Relaxed structures: Fm-3m Al(110) on F-43m GaP(110)

2 cells of Al(110) on 1 of GaP(110), with [001] along [1-10]; the film is strained by −3.4% and −3.4% in the plane and +3.8% along its normal. The learned potential PET-MAD placed the film on the substrate, for up to three pairs of terminations. DFT then relaxed up to 6 Å on each side of the interface, with the rest of the substrate held and the rest of the film rigid, and the same atoms of each slab alone.

The slab of F-43m GaP(110) alone (10 Ga and 10 P atoms), relaxed in r2SCAN+rVV10:
20
Lattice="3.8427 0 0 0 5.4344 0 0 0 30.72" pbc="T T F"
P 3.837 1.202 6.516
Ga 1.916 2.338 7.117
Ga 3.842 0.001 8.566
P 1.919 4.078 8.652
P 3.842 1.336 10.543
Ga 1.922 2.704 10.581
Ga 0 0 12.479
P 1.921 4.076 12.479
P 0 1.359 14.401
Ga 1.921 2.717 14.401
Ga 0 0 16.322
P 1.921 4.076 16.322
P 0 1.359 18.243
Ga 1.921 2.717 18.243
Ga 0.002 5.419 20.14
P 1.921 4.053 20.178
P 0 1.359 22.07
Ga 1.922 2.717 22.153
Ga 3.841 5.053 23.602
P 1.921 3.918 24.203
